Relaxed point defects in Ba2YO4 (I4/mmm)

Each is one defect in a periodic cell, named by the atoms that it adds and removes. Nearby atoms may have rearranged, and its site needn't be the most stable one. Unless it was free, the lattice is the bulk crystal's, which may come from another functional.

One O vacancy (Ba14O27Y7, net moment 5 μB), relaxed in r2SCAN:
48
Lattice="2.195 6.585 -6.672 4.39 13.1699 0 10.975 2.195 -6.672" pbc="T T T"
O 13.158 10.95 -12.858
Ba 15.209 19.51 -11.454
O 13.231 17.585 -11.235
O 13.272 13.56 -11.096
O 10.95 10.237 -9.033
O 10.737 6.287 -8.886
O 11.065 15.788 -8.869
O 10.885 19.332 -8.869
Ba 13.044 17.642 -8.678
Ba 8.802 8.6 -8.601
Ba 13.417 13.234 -8.616
Ba 8.758 13.35 -8.601
O 6.445 8.78 -7.197
O 11.115 13.17 -7.197
O 10.983 8.783 -6.949
O 13.198 10.948 -6.867
O 4.362 11.002 -6.867
O 6.577 13.167 -6.949
Y 6.596 10.929 -6.791
O 8.78 10.975 -6.842
Y 10.964 11.021 -6.791
Y 6.464 6.608 -6.691
Y 11.096 15.342 -6.691
Y 10.973 6.542 -6.638
Y 2.195 6.585 -6.635
Y 6.587 15.408 -6.638
O 8.706 6.676 -6.534
O 8.854 15.274 -6.534
O 6.585 4.39 -6.34
O 6.597 17.585 -6.186
O 4.338 6.62 -6.059
O 13.222 15.33 -6.059
Ba 4.457 4.222 -4.763
Ba 8.712 4.558 -4.763
Ba 4.546 9.025 -4.782
Ba 8.969 8.896 -4.737
Ba 8.591 13.054 -4.737
Ba 4.39 13.17 -4.73
O 6.524 10.949 -4.563
O 7.173 6.879 -4.48
O 10.387 15.071 -4.48
O 6.483 14.974 -4.424
O 4.414 5.128 -2.361
O 4.628 9.078 -2.214
O 4.39 13.17 -2.096
Ba 6.711 10.892 -2.006
Ba 1.948 2.131 -1.944
Ba 2.195 6.585 -1.836
